Relaxed structures: amorphous SiO2/HfO2 with an oxide layer of 75% Al and 25% In

Each slab has the added oxide between SiO2 below and HfO2 above. Learned potentials melted, quenched and relaxed it. DFT then relaxed only its middle, for up to 12 steps.

A slab (Al6Hf24In2O108Si24), relaxed in r2SCAN:
164
Lattice="10.5 0 0 0 10.5 0 0 0 28" pbc="T T F"
O 9.89 1.242 5.041
O 2.17 0.05 5.082
O 4.675 0.869 5.107
O 7.197 1.579 5.284
O 4.207 8.718 5.443
O 5.341 3.475 5.562
Si 0.76 0.581 5.734
Si 3.661 10.243 5.712
Si 5.706 1.906 5.827
O 4.379 6.017 5.821
O 2.787 3.875 5.923
Si 8.631 1.666 6.034
Si 4.265 4.461 6.276
Si 4.683 7.5 6.434
O 0.191 9.733 6.441
O 8.65 3.185 6.623
O 0.354 4.46 6.592
O 1.183 1.843 6.66
O 6.298 7.531 6.695
Si 1.56 3.396 6.871
O 8.454 5.859 6.998
Si 9.352 4.511 7.227
O 8.646 0.603 7.277
O 3.704 10.429 7.337
O 5.608 1.663 7.444
Si 7.62 7.162 7.582
O 8.622 8.437 7.579
Si 9.533 9.768 7.583
O 3.813 7.754 7.79
O 4.452 4.374 7.9
Si 4.726 0.668 8.367
O 2.054 3.38 8.416
O 9.582 4.357 8.823
Si 3.198 4.368 8.947
O 2.492 5.814 8.962
O 10.275 10.031 8.997
O 7.056 6.904 9.072
Si 3.22 7.234 9.183
O 3.832 1.488 9.446
O 5.637 10.197 9.383
O 10.356 6.605 9.937
O 2.092 8.13 9.929
O 4.5 6.971 10.104
Si 10.056 5.022 10.201
O 8.087 9.934 10.271
O 3.744 3.922 10.37
Si 6.077 6.975 10.353
Si 9.672 10.096 10.499
Si 4.409 2.471 10.606
O 6.007 2.483 10.627
Si 6.553 9.9 10.726
Si 0.801 7.615 10.799
O 0.847 4.441 11.048
O 8.867 4.777 11.227
O 6.321 8.344 11.215
O 9.886 0.952 11.34
O 6.391 5.695 11.253
O 10.41 8.867 11.275
O 6.374 0.286 12.119
Si 7.587 5.026 12.128
O 1.296 6.785 12.125
O 4.121 2.034 12.16
Al 6.23 2.207 12.358
Si 1.35 5.175 12.413
O 1.476 1.294 12.845
O 7.078 3.684 12.798
O 2.854 4.705 12.804
Si 10.395 1.108 12.889
O 7.945 6.299 13.143
O 4.779 6.565 13.337
Al 3.08 1.241 13.362
O 9.709 2.477 13.515
Al 6.404 7.088 13.603
O 0.313 4.907 13.687
O 3.998 10.256 13.759
O 9.883 10.383 13.77
Si 3.838 5.423 13.901
Al 5.795 10.408 13.9
O 5.876 1.733 14.069
O 6.248 8.713 14.126
Si 10.019 3.683 14.52
O 4.902 4.364 14.649
O 3.155 2.106 14.966
O 2.735 5.91 14.991
Al 4.814 2.652 15.105
O 8.778 4.48 15.19
O 8.588 8.565 15.245
O 6.899 6.51 15.342
Hf 9.221 6.569 15.291
Al 10.2 9.614 15.292
O 1.582 10.243 15.351
In 3.365 9.263 15.469
O 0.592 3.162 15.69
O 6.141 10.43 15.779
O 0.359 8.015 15.892
Hf 6.77 8.489 16.219
Hf 1.549 1.408 16.446
Hf 1.945 4.825 16.433
O 4.547 7.944 16.411
Hf 6.058 5.083 16.493
O 0.171 5.686 16.493
O 9.974 0.315 16.643
O 5.434 2.832 16.797
O 3.889 0.274 17.032
O 4.151 5.091 17.006
O 8.749 7.108 17.272
O 2.443 3.129 17.53
Hf 6.007 0.812 17.566
O 6.175 6.835 17.782
Hf 0.52 7.35 17.784
O 7.285 9.648 17.92
O 7.338 4.646 18.017
O 7.696 1.682 18.066
O 2.093 6.009 18.083
O 2.284 8.448 18.082
O 1.554 0.71 18.262
Hf 3.989 7.03 18.263
Hf 9.127 0.068 18.43
Hf 4.073 3.486 18.53
In 8.859 3.37 18.609
Hf 3.092 10.163 18.745
Hf 7.908 6.442 18.858
O 10.016 8.734 19.031
O 4.738 1.621 19.1
O 9.669 5.33 19.106
O 9.978 1.756 19.168
O 4.66 8.759 19.163
O 4.72 5.244 19.258
O 3.468 3.467 20.77
O 8.719 3.461 20.766
O 3.461 6.977 20.774
O 8.713 6.971 20.766
O 3.459 10.474 20.771
O 8.71 10.472 20.764
O 0.747 3.469 20.958
O 5.996 3.469 20.958
O 0.739 6.971 20.965
O 5.988 6.972 20.968
O 0.737 10.472 20.965
O 5.987 10.47 20.966
Hf 10.13 5.217 21.249
Hf 4.875 1.721 21.253
Hf 10.125 1.721 21.25
Hf 4.879 5.218 21.254
Hf 4.872 8.722 21.259
Hf 10.124 8.722 21.251
Hf 7.464 3.466 22.349
Hf 2.212 3.469 22.352
Hf 2.21 6.971 22.356
Hf 7.463 6.969 22.351
Hf 2.208 10.472 22.355
Hf 7.46 10.47 22.351
O 3.503 1.721 22.727
O 8.753 1.716 22.724
O 3.507 5.22 22.723
O 8.758 5.215 22.717
O 3.502 8.726 22.731
O 8.754 8.721 22.721
O 1.061 1.724 22.78
O 6.313 1.722 22.779
O 1.067 5.218 22.778
O 6.319 5.217 22.779
O 1.061 8.721 22.778
O 6.314 8.72 22.781

A slab (Al6Hf24In2O108Si24), relaxed in r2SCAN:
164
Lattice="10.5 0 0 0 10.5 0 0 0 29" pbc="T T F"
O 2.688 8.373 5.418
O 8.114 7.74 5.515
O 5.634 8.903 5.457
O 8.917 5.226 5.75
O 0.233 7.231 5.739
O 9.83 2.774 5.962
O 2.514 5.866 6.088
Si 4.132 8.754 6.12
O 1.936 1.716 6.238
O 7.098 3.295 6.166
Si 9.237 6.753 6.178
Si 1.753 7.309 6.265
Si 7.04 8.724 6.262
O 4.581 2.198 6.427
O 4.945 4.82 6.408
Si 8.638 3.799 6.463
O 7.721 10.191 6.481
O 3.812 10.216 6.727
O 10.269 0.332 6.834
Si 0.407 1.832 6.789
Si 5.612 3.394 6.831
Si 3.354 1.25 6.939
Si 3.883 5.871 6.983
O 4.424 7.41 7.008
Si 8.854 0.055 7.593
O 9.16 6.843 7.801
O 6.888 8.104 7.783
O 1.863 7.658 7.885
O 8.757 3.938 8.09
O 0.353 2.418 8.328
O 8.46 1.379 8.443
O 5.71 3.415 8.436
O 3.043 1.366 8.507
O 3.432 5.638 8.538
O 9.001 9.326 8.638
Si 8.254 7.881 8.655
Si 9.342 2.672 8.921
Si 2.546 6.866 9.163
O 5.946 0.816 9.335
Si 5.715 2.312 9.69
O 1.169 6.387 9.964
Si 3.025 1.617 10.066
O 8.031 7.396 10.206
O 3.501 7.556 10.318
O 4.272 2.535 10.47
O 9.325 2.95 10.502
O 2.94 0.073 10.6
O 1.719 2.311 10.795
O 6.734 2.934 10.885
O 0.984 8.722 11.173
Si 0.871 7.111 11.366
Si 8.137 2.861 11.596
Si 8.494 7.754 11.692
Si 2.063 9.838 11.701
Si 3.447 7.525 11.948
O 8.584 9.351 11.889
O 9.878 6.888 12.059
O 2.103 6.623 12.32
Si 1.557 2.005 12.376
O 8.531 1.474 12.495
O 1.236 0.404 12.564
O 3.17 8.996 12.556
O 8.341 3.93 12.826
O 4.703 6.95 12.799
O 7.632 7.236 13.016
O 2.974 2.304 13.072
Si 8.557 10.447 13.074
O 0.428 2.76 13.185
Al 9.45 3.114 13.917
O 7.116 10.427 13.928
O 9.647 10.092 14.209
Al 4.167 6.105 14.257
In 6.206 8.274 14.316
Hf 8.935 6.361 14.431
Al 3.33 2.91 14.575
O 4.221 4.399 14.622
O 10.053 4.617 14.747
O 2.807 6.933 14.836
O 6.411 2.896 14.9
O 0.091 7.246 14.887
Al 7.209 1.386 15.055
O 8.924 1.895 15.244
O 4.734 9.352 15.244
O 5.591 6.391 15.251
O 3.939 1.502 15.582
O 7.915 7.981 15.649
Al 9.97 0.45 15.676
Si 1.5 7.167 15.663
O 2.061 3.303 15.797
O 7.869 5.292 15.83
Hf 5.912 4.431 15.9
Si 4.866 0.212 16.028
Al 0.657 4.304 16.038
O 1.014 0.976 16.195
O 6.374 0.627 16.427
O 1.414 5.803 16.65
O 1.646 8.447 16.642
Hf 2.484 1.706 17.151
O 9.416 10.142 17.3
O 4.428 3.759 17.393
O 10.04 3.98 17.425
O 4.117 0.053 17.539
Hf 8.143 8.493 17.53
O 9.538 6.995 17.639
Hf 8.379 5.213 17.749
O 6.846 4.01 17.885
O 3.839 7.165 17.922
In 2.98 5.162 18.005
Hf 2.781 8.98 18.126
O 7.058 6.698 18.336
O 1.964 3.146 18.463
O 1.795 0.331 18.569
O 6.473 9.089 18.591
Hf 10.446 10.429 19.135
Hf 5.439 3.354 19.202
Hf 5.363 7.245 19.211
Hf 5.502 0.241 19.271
O 6.677 1.752 19.332
Hf 0.27 3.616 19.284
Hf 0.154 6.994 19.308
O 1.421 5.468 19.408
O 1.327 8.573 19.403
O 9.835 1.796 19.625
O 4.14 1.814 19.656
O 9.328 5.227 19.699
O 4.528 5.297 19.676
O 9.262 8.767 19.655
O 4.187 8.93 19.756
O 0.09 0.056 21.36
O 5.341 0.054 21.361
O 0.087 3.556 21.36
O 5.336 3.564 21.358
O 0.091 7.059 21.357
O 5.343 7.056 21.358
O 2.817 7.059 21.549
O 2.815 0.058 21.555
O 8.065 0.056 21.552
O 2.811 3.557 21.555
O 8.062 3.558 21.554
O 8.066 7.059 21.557
Hf 3.927 1.808 21.844
Hf 9.179 1.808 21.844
Hf 3.93 5.308 21.842
Hf 9.178 5.308 21.843
Hf 3.934 8.809 21.844
Hf 9.183 8.808 21.845
Hf 1.345 0.055 22.943
Hf 6.598 0.056 22.942
Hf 1.341 3.556 22.944
Hf 6.591 3.558 22.941
Hf 1.348 7.057 22.939
Hf 6.595 7.057 22.944
O 0.05 1.808 23.317
O 5.301 1.813 23.313
O 0.051 5.311 23.314
O 5.298 5.311 23.318
O 0.057 8.809 23.317
O 5.307 8.807 23.318
O 2.491 1.806 23.371
O 7.741 1.806 23.367
O 2.492 5.308 23.365
O 7.74 5.306 23.368
O 2.498 8.806 23.367
O 7.748 8.809 23.369

A slab (Al6Hf24In2O108Si24), relaxed in r2SCAN:
164
Lattice="10.5 0 0 0 10.5 0 0 0 29" pbc="T T F"
O 8.064 9.692 5.347
O 6.904 7.275 5.588
O 8.141 2.042 5.788
O 1.685 6.778 5.858
O 9.667 7.594 5.862
O 1.143 9.414 5.852
O 4.306 6.373 5.984
Si 8.178 8.204 6.052
O 1.596 1.596 6.166
O 2.412 4.269 6.226
Si 8.206 0.493 6.342
Si 0.683 7.931 6.386
O 10.346 3.455 6.54
Si 2.838 5.842 6.511
Si 5.647 7.048 6.64
Si 0.858 0.258 6.734
Si 1.409 3.101 6.799
O 9.749 0.4 6.856
Si 8.802 3.103 6.865
O 8.108 4.556 7.04
O 6.993 0.261 7.436
O 5.395 8.51 7.37
O 7.948 8.412 7.673
O 6.148 6.028 7.788
O 0.767 7.976 8.016
O 2.857 6.079 8.105
Si 6.639 9.309 8.105
O 8.52 2.298 8.261
O 1.36 10.481 8.257
O 1.627 2.932 8.386
Si 7.375 5.182 8.357
Si 0.899 9.18 9.107
O 6.852 3.969 9.291
O 8.23 5.925 9.543
Si 7.842 2.739 9.678
Si 3.066 5.664 9.681
O 6.81 9.295 9.686
O 3.321 4.062 9.847
Si 2.312 2.785 9.852
O 10.059 9.521 9.889
O 3.02 1.322 10.024
O 2.134 9.137 10.148
O 4.327 6.359 10.409
O 7.051 1.654 10.547
O 4.572 9.767 10.464
O 1.786 6.194 10.571
Si 3.118 10.342 10.665
O 8.719 3.592 10.756
Si 7.961 5.053 10.943
O 1.334 2.932 11.131
Si 5.973 9.254 11.061
Si 9.632 9.646 11.432
O 6.419 5.197 11.459
Si 5.297 6.322 11.717
O 8.587 8.48 11.702
O 9.043 0.59 11.77
O 5.918 7.817 11.765
Si 7.501 1.047 12.005
O 8.721 5.632 12.223
Si 1.759 6.302 12.209
O 6.497 10.292 12.179
O 2.828 10.332 12.274
O 0.38 9.333 12.433
Si 1.552 3.29 12.729
O 2.189 4.833 12.744
Al 9.192 7.256 12.683
O 2.509 7.704 12.71
O 0.324 6.603 12.867
Si 1.894 9.19 12.96
O 4.616 6.079 13.167
O 7.452 1.965 13.319
O 2.567 2.262 13.436
O 0.124 3.222 13.498
In 9.737 5.053 14.077
O 8.76 7.176 14.328
O 1.935 9.794 14.492
Al 2.771 0.986 14.581
Si 7.725 1.539 14.909
O 7.155 0.054 15.143
Hf 4.654 6.425 15.098
O 6.607 5.79 15.2
O 9.291 1.588 15.288
O 0.944 4.736 15.288
Al 7.373 7.418 15.339
O 5.72 8.241 15.335
O 4.246 0.5 15.421
O 2.84 7.234 15.744
O 6.852 2.615 15.791
Al 5.674 10 15.813
O 9.055 4.303 15.914
Hf 0.224 2.806 16.001
O 2.029 1.613 16.08
O 3.897 4.896 16.227
In 1.778 8.868 16.423
Hf 7.222 4.358 16.572
Hf 1.991 5.507 16.689
O 8.093 7.724 16.83
Hf 3.671 1.187 17.47
O 1.396 3.722 17.56
O 0.747 6.915 17.639
O 5.552 10.45 17.553
O 5.774 5.846 17.655
O 9.983 2.141 17.843
O 0.337 9.63 17.757
O 2.952 9.856 17.783
O 4.762 2.974 18.012
Al 4.434 4.75 18.087
Hf 9.407 8.011 18.199
O 7.475 4.054 18.514
O 2.956 5.534 18.632
Al 9.187 0.811 18.728
O 8.379 9.706 18.721
O 2.372 1.448 19.067
O 7.646 1.401 19.343
Hf 0.858 2.854 19.279
O 8.431 6.703 19.291
Hf 6.441 10.077 19.348
Hf 1.603 9.871 19.446
Hf 6.261 2.835 19.507
Hf 6.568 6.383 19.453
Hf 1.541 6.599 19.611
O 2.64 8.213 19.768
O 5.772 8.188 19.798
O 5.291 4.699 19.947
O 10.467 0.974 19.97
O 5.188 1.078 19.968
O 0.387 4.704 19.968
O 0.119 8.202 19.97
O 1.276 2.909 21.606
O 6.532 2.905 21.614
O 1.281 6.404 21.606
O 6.532 6.399 21.611
O 1.276 9.902 21.605
O 6.526 9.908 21.613
O 4.002 2.905 21.799
O 9.252 2.909 21.81
O 4.005 6.405 21.808
O 9.253 6.408 21.803
O 4 9.908 21.808
O 9.246 9.905 21.798
Hf 5.117 1.157 22.097
Hf 10.362 1.155 22.086
Hf 5.119 4.654 22.094
Hf 10.367 4.659 22.091
Hf 5.115 8.156 22.094
Hf 10.366 8.158 22.088
Hf 2.529 2.904 23.19
Hf 7.78 2.906 23.201
Hf 2.529 6.404 23.194
Hf 7.782 6.405 23.196
Hf 2.526 9.905 23.193
Hf 7.78 9.904 23.195
O 1.23 1.155 23.559
O 3.671 1.159 23.618
O 6.483 1.159 23.573
O 8.925 1.151 23.614
O 1.231 4.66 23.569
O 3.673 4.651 23.613
O 6.483 4.655 23.572
O 8.927 4.66 23.619
O 1.233 8.157 23.563
O 3.674 8.154 23.619
O 6.485 8.155 23.564
O 8.928 8.158 23.616

A slab (Al6Hf24In2O108Si24), relaxed in r2SCAN:
164
Lattice="10.5 0 0 0 10.5 0 0 0 29" pbc="T T F"
O 3.106 8.949 5.325
O 0.48 10.253 5.354
O 5.95 8.423 5.477
O 4.925 0.256 5.806
O 8.492 9.428 5.913
Si 4.584 9.181 6.003
Si 1.683 9.349 6.048
O 8.967 1.576 6.055
Si 9.61 0.079 6.233
O 7.892 6.78 6.152
Si 7.364 8.308 6.321
O 0.907 7.991 6.442
O 6.48 2.259 6.569
O 8.209 4.13 6.745
O 10.202 5.732 6.864
Si 5.309 1.259 7.01
Si 8.014 2.541 6.977
Si 8.597 5.654 7.095
O 3.987 2.076 7.378
O 2.145 10.183 7.36
Si 0.682 6.831 7.52
O 4.511 8.769 7.597
O 10.131 0.107 7.79
O 2.105 6.207 7.892
O 7.072 8.589 7.904
O 5.833 0.377 8.273
O 1.533 2.036 8.338
Si 1.116 0.447 8.354
O 8.243 2.182 8.549
Si 5.747 9.278 8.543
Si 3.064 2.583 8.577
O 3.358 4.165 8.644
O 8.265 6.064 8.645
O 0.012 7.313 8.925
Si 2.675 5.5 9.211
Si 9.043 7.178 9.593
O 1.174 10.219 9.772
O 8.682 8.751 9.853
O 3.4 1.917 10.058
Si 8.482 2.377 10.11
O 1.4 4.979 10.107
O 5.645 9.004 10.094
O 3.746 6.292 10.174
O 9.889 3.15 10.366
O 8.408 0.87 10.719
O 7.332 3.352 10.697
O 8.887 6.458 11.011
Si 0.585 3.971 11.083
Si 8.722 9.814 11.082
Si 1.196 9.659 11.313
Si 2.725 1.764 11.549
O 1.702 8.158 11.519
Si 4.504 6.298 11.617
O 1.574 2.882 11.712
O 5.546 5.051 11.676
Si 5.946 9.171 11.673
O 10.139 9.801 11.837
O 2.168 0.302 11.967
O 7.52 9.253 12.046
Si 6.743 4.002 12.057
O 5.266 7.725 12.144
O 5.347 0.09 12.166
O 0.014 4.909 12.288
Si 9.162 5.833 12.466
O 3.814 2.117 12.687
O 7.894 4.867 12.841
O 6.292 2.683 12.916
O 3.529 6.288 12.914
Si 5.221 1.454 13.085
In 1.468 7.019 13.261
O 9.588 7.029 13.447
O 0.965 8.897 14.131
Al 4.504 7.263 14.199
O 5.257 0.887 14.602
O 5.844 8.286 14.714
O 1.334 5.765 14.891
O 5.309 5.806 14.981
Hf 9.657 8.506 14.998
O 8.69 10.255 15.08
O 3.083 7.74 15.161
O 1.565 0.809 15.521
Al 1.921 9.443 15.533
O 4.361 3.213 15.581
Hf 6.732 0.433 15.888
Si 5.124 4.536 16.046
O 8.559 7.203 15.986
In 9.999 1.242 16.079
O 7.739 2.053 16.092
Hf 6.661 7.196 16.149
Hf 3.45 1.506 16.312
Hf 2.403 6.141 16.438
O 3.404 9.907 16.491
O 0.457 8.896 16.578
O 6.611 4.548 16.719
O 9.882 3.151 16.839
O 6.861 9.213 16.963
O 4.125 5.254 17.148
Al 8.045 3.513 17.223
O 5.339 1.035 17.414
O 9.492 0.218 17.912
O 2.555 2.17 17.855
O 1.347 5.211 17.911
O 5.973 7.036 18.038
O 2.584 7.52 17.955
O 8.91 4.964 18.127
Al 3.254 9.155 18.084
Al 10.488 4.101 18.262
Al 0.156 9.385 18.397
O 1.821 10.032 18.589
O 7.618 2.55 18.719
Hf 6.429 8.982 18.862
O 5.09 3.502 19.09
Hf 5.273 5.43 19.138
O 0.104 7.779 19.179
O 4.521 9.051 19.213
Hf 5.472 1.668 19.39
O 0.118 2.658 19.353
Hf 1.798 1.325 19.528
Hf 8.972 1.373 19.546
Hf 1.692 6.519 19.54
O 8.033 8.16 19.49
Hf 8.854 6.416 19.579
O 7.057 0.262 19.915
O 3.695 0.916 20.018
O 3.519 5.664 20.031
O 0.081 0.125 20.117
O 0.117 5.34 20.09
O 7.084 5.47 20.076
O 1.873 1.47 21.695
O 5.374 1.47 21.698
O 8.874 1.471 21.698
O 1.875 6.722 21.704
O 5.374 6.718 21.701
O 8.877 6.722 21.701
O 1.877 4.195 21.893
O 5.376 4.191 21.895
O 8.877 4.195 21.898
O 1.877 9.443 21.896
O 5.377 9.441 21.893
O 8.876 9.443 21.895
Hf 0.125 0.058 22.179
Hf 3.628 0.056 22.178
Hf 7.128 0.058 22.182
Hf 0.127 5.31 22.186
Hf 3.627 5.309 22.184
Hf 7.127 5.307 22.183
Hf 1.877 2.72 23.281
Hf 5.376 2.72 23.284
Hf 8.876 2.72 23.284
Hf 1.875 7.972 23.289
Hf 5.376 7.971 23.285
Hf 8.876 7.971 23.286
O 3.626 1.424 23.649
O 0.126 1.425 23.651
O 7.127 1.424 23.656
O 0.129 3.865 23.708
O 3.626 3.866 23.709
O 7.125 3.865 23.71
O 0.125 6.676 23.66
O 3.628 6.675 23.657
O 7.127 6.675 23.654
O 0.126 9.119 23.708
O 3.627 9.117 23.709
O 7.125 9.116 23.709

A slab (Al6Hf24In2O108Si24), relaxed in r2SCAN:
164
Lattice="10.5 0 0 0 10.5 0 0 0 29" pbc="T T F"
O 5.563 3.87 5.412
O 8.309 4.967 5.426
O 2.836 3.386 5.646
O 0.028 6.51 5.686
O 0.514 9.245 5.801
O 0.252 3.848 5.91
O 1.137 1.319 6.104
Si 7.028 4.199 6.114
Si 9.777 5.136 6.148
O 6.629 0.207 6.306
O 9.182 0.542 6.325
O 7.637 2.713 6.322
Si 4.324 3.213 6.288
O 4.456 1.588 6.417
Si 1.472 2.885 6.383
Si 0.607 7.782 6.516
O 4.326 9.26 6.465
Si 0.201 0.11 6.637
Si 7.81 1.194 6.822
O 2.194 7.564 6.834
Si 5.103 0.162 6.858
O 6.644 5.121 7.409
Si 3.623 8.075 7.405
O 4.559 6.758 7.618
O 4.365 4.037 7.711
O 9.522 5.233 7.735
O 10.154 7.907 7.839
O 1.792 2.909 7.974
Si 5.218 5.362 8.177
O 0.399 10.289 8.258
O 7.838 1.337 8.424
O 5.194 0.178 8.466
O 3.38 8.829 8.83
Si 10.381 8.952 9.071
O 10.11 2.023 9.19
Si 9.412 4.96 9.306
Si 0.932 2.918 9.411
Si 8.557 2.174 9.582
O 8.302 3.79 9.622
Si 4.277 10.02 9.641
O 0.391 4.422 9.733
O 5.312 5.447 9.747
O 8.954 8.988 9.805
O 1.03 8.333 10.012
O 9.038 6.299 10.105
O 3.821 0.925 10.405
O 2.777 6.154 10.435
O 6.87 7.543 10.617
Si 8.475 7.687 10.682
O 1.52 2.306 10.808
O 4.932 9.126 10.832
Si 4.155 5.396 10.875
O 8.124 1.51 10.993
Si 1.737 7.301 11.04
O 4.025 3.785 11.123
Si 4.182 2.148 11.467
Si 5.62 7.862 11.573
O 0.577 6.569 11.842
O 5.698 1.899 11.962
O 4.803 6.485 11.96
O 2.601 8.273 12.049
O 8.842 8.137 12.184
Si 7.257 1.704 12.352
Si 1.593 2.483 12.462
O 3.156 2.018 12.723
O 1.222 4 12.745
O 6.181 8.415 13.026
Al 7.815 9.14 13.089
O 7.806 2.942 13.194
Al 0.646 5.538 13.2
O 7.427 0.339 13.283
O 0.789 1.602 13.587
O 2.224 6.144 13.85
Hf 2.574 8.272 13.962
O 10.094 6.452 14.431
O 0.766 8.821 14.413
O 4.45 4.487 14.598
O 3.969 9.581 14.573
Al 8.555 3.142 14.717
O 8.608 9.049 14.696
O 10.14 3.858 14.941
Si 9.936 8.028 14.911
Si 3.248 5.503 14.954
O 7.15 6.703 15.128
In 5.61 7.956 15.105
O 8.997 1.563 15.445
O 3.778 7.019 15.368
Hf 0.624 1.95 15.55
Al 4.119 0.501 15.611
O 5.727 1.406 15.577
Hf 7.568 0.137 15.792
O 7.319 3.873 15.752
O 2.66 1.492 15.904
Hf 5.349 3.428 15.999
O 2.307 4.695 15.985
In 0.026 5.412 16.393
Al 7.253 5.555 16.357
O 10.035 7.874 16.51
O 6.227 9.29 16.575
O 0.601 0.474 17.037
O 5.674 5.301 17.162
O 0.468 3.418 17.296
O 4.125 10.366 17.257
O 8.668 5.654 17.379
O 4.209 3.156 17.542
O 8.441 10.312 17.522
O 1.438 5.958 17.913
Hf 10.219 9.315 17.946
Hf 2.519 4.017 17.985
Hf 2.453 0.468 18.159
O 1.693 9.011 18.32
Hf 5.243 9.294 18.64
O 8.592 2.235 18.719
O 1.918 2.309 18.917
O 6.682 7.508 18.874
O 3.973 7.632 18.858
Hf 10.325 2.865 19.112
Hf 5.258 6 19.072
Hf 8.482 6.408 19.236
O 10.16 7.627 19.229
Al 8.309 0.622 19.308
Hf 1.863 7.221 19.287
O 3.328 5.134 19.512
O 10.065 4.745 19.649
O 3.6 10.206 19.622
O 6.758 10.287 19.579
O 9.992 10.479 19.613
O 6.923 5.067 19.689
O 1.526 1.047 21.273
O 5.031 1.044 21.272
O 8.53 1.048 21.273
O 1.535 6.297 21.287
O 5.034 6.296 21.287
O 8.537 6.301 21.293
O 1.53 3.77 21.478
O 5.033 3.769 21.475
O 8.533 3.773 21.481
O 1.535 9.017 21.47
O 5.033 9.015 21.471
O 8.534 9.02 21.479
Hf 3.283 4.885 21.767
Hf 6.783 4.887 21.772
Hf 10.283 4.888 21.774
Hf 3.284 10.133 21.753
Hf 6.782 10.133 21.757
Hf 10.285 10.135 21.755
Hf 1.53 2.295 22.861
Hf 5.031 2.295 22.86
Hf 8.53 2.295 22.862
Hf 5.034 7.549 22.869
Hf 1.536 7.551 22.868
Hf 8.536 7.552 22.875
O 3.281 1.002 23.224
O 6.78 1 23.229
O 10.278 1 23.23
O 3.286 6.254 23.241
O 6.784 6.254 23.247
O 10.291 6.254 23.25
O 3.281 3.443 23.29
O 6.78 3.442 23.294
O 10.281 3.442 23.296
O 3.284 8.699 23.289
O 6.782 8.697 23.29
O 10.288 8.698 23.289

A slab (Al6Hf24In2O108Si24), relaxed in r2SCAN:
164
Lattice="10.5 0 0 0 10.5 0 0 0 29" pbc="T T F"
O 8.124 0.929 5.386
O 7.974 6.078 5.53
O 9.106 3.44 5.587
O 7.489 8.835 5.603
O 5.513 0.102 5.699
O 0.269 1.223 5.658
Si 9.298 1.867 6.024
Si 7.098 10.354 6.048
O 2.879 0.58 6.198
O 4.642 2.486 6.291
Si 8.251 4.642 6.309
O 5.643 7.14 6.323
Si 7.268 7.373 6.284
O 6.774 4.021 6.508
O 4.247 4.987 6.545
O 1.047 9.253 6.463
Si 1.318 0.357 6.579
Si 4.408 0.924 6.583
O 2.831 7.26 6.642
Si 5.257 3.793 6.977
Si 4.265 6.544 6.965
Si 1.547 7.996 7.369
O 9.171 1.807 7.644
O 7.22 0.104 7.66
O 9.016 5.047 7.698
O 0.276 7.023 7.652
O 8.074 7.434 7.717
O 1.049 0.831 8.116
O 4.71 0.629 8.173
Si 9.333 6.546 8.272
O 5.75 8.758 8.476
O 5.366 3.629 8.59
O 4.401 6.579 8.588
Si 6.03 10.327 8.713
Si 10.263 1.562 8.797
O 2.059 8.61 8.777
O 2.837 3.448 9.15
O 0.217 3.068 9.214
Si 5.239 7.618 9.47
Si 4.326 3.63 9.857
O 9.219 6.652 9.858
O 10.114 0.672 10.13
O 6.469 0.068 10.24
Si 1.472 3.404 10.161
O 6.473 6.884 10.173
Si 2.718 8.956 10.207
O 2.363 0.016 10.448
O 4.244 8.472 10.418
O 4.275 4.971 10.811
Si 7.964 7.054 10.811
O 1.194 4.806 10.929
O 4.668 2.449 10.964
Si 0.976 0.609 11.055
O 8.108 8.632 11.171
O 1.42 2.18 11.317
O 2.068 8.209 11.461
Si 7.224 9.944 11.551
O 8.018 6.048 12.041
O 8.175 0.545 12.199
O 0.489 10.076 12.237
Si 4.051 5.251 12.421
Si 1.055 5.602 12.36
O 0.186 7.016 12.371
Si 0.913 8.484 12.528
Si 4.74 2.47 12.603
O 6.146 9.558 12.723
O 2.612 5.927 12.763
O 3.963 3.79 13.122
O 5.306 6.002 13.062
O 6.247 2.462 13.175
O 3.872 1.316 13.375
O 0.332 4.653 13.444
Al 6.996 6.089 13.39
Al 7.685 1.556 13.47
O 9.087 2.545 13.873
O 1.154 8.607 14.113
Al 9.432 4.242 14.357
O 7.049 7.499 14.443
O 8.066 5.276 14.653
Hf 6.123 9.32 14.671
In 0.353 1.93 14.902
O 7.296 0.472 14.979
Si 3.701 1.015 14.959
O 4.402 10.094 15.224
O 2.062 0.829 15.287
O 9.877 0.411 15.932
O 4.367 2.199 15.948
O 10.17 3.631 15.894
Hf 0.847 9.296 15.864
Hf 7.49 6.59 16.244
Al 8.224 0.821 16.456
O 9.76 8.11 16.505
O 6.175 5.22 16.558
O 2.43 8.428 16.599
O 6.482 8.447 16.584
O 7.787 2.51 16.927
Hf 5.751 3.286 16.977
O 8.544 5.273 17.691
O 0.808 2.163 17.834
Hf 9.62 3.466 17.854
O 4.209 4.449 17.886
O 0.872 4.757 17.952
O 7.982 10.321 17.951
In 2.475 3.407 18.078
O 0.805 9.778 18.104
O 4.701 10.046 18.063
Hf 9.441 8.748 18.332
Al 6.207 8.933 18.297
Hf 3.147 8.71 18.352
O 5.634 2.287 18.724
O 7.61 7.737 18.684
O 4.941 7.632 18.764
O 2.568 7.011 19.222
O 9.312 1.864 19.268
Hf 0.847 0.826 19.375
O 2.766 1.81 19.376
Hf 4.404 5.794 19.412
Hf 4.549 0.886 19.52
Hf 0.977 5.868 19.546
Hf 8.128 5.969 19.518
O 9.964 7.195 19.472
Al 8.12 0.564 19.709
O 6.285 5.111 19.89
O 6.442 10.123 19.937
O 2.71 4.647 20.039
O 9.686 4.622 19.97
O 2.728 9.916 19.969
O 9.61 9.996 20.026
O 0.995 0.66 21.623
O 4.495 0.667 21.619
O 7.995 0.667 21.621
O 0.999 5.91 21.626
O 4.496 5.918 21.624
O 7.995 5.919 21.627
O 0.997 3.384 21.817
O 4.496 3.392 21.82
O 7.999 3.393 21.814
O 0.996 8.634 21.808
O 4.497 8.641 21.822
O 7.995 8.641 21.82
Hf 2.746 4.505 22.109
Hf 6.247 4.51 22.105
Hf 9.749 4.508 22.108
Hf 2.744 9.754 22.101
Hf 6.245 9.758 22.107
Hf 9.746 9.756 22.102
Hf 0.995 1.916 23.208
Hf 4.495 1.919 23.205
Hf 7.996 1.923 23.204
Hf 0.996 7.171 23.206
Hf 4.495 7.169 23.21
Hf 7.995 7.173 23.211
O 2.744 0.624 23.573
O 6.243 0.629 23.576
O 9.745 0.626 23.575
O 2.744 3.066 23.637
O 6.248 3.07 23.629
O 9.746 3.068 23.634
O 2.748 5.877 23.581
O 6.244 5.878 23.579
O 9.746 5.879 23.579
O 2.74 8.319 23.632
O 6.246 8.32 23.638
O 9.749 8.321 23.631
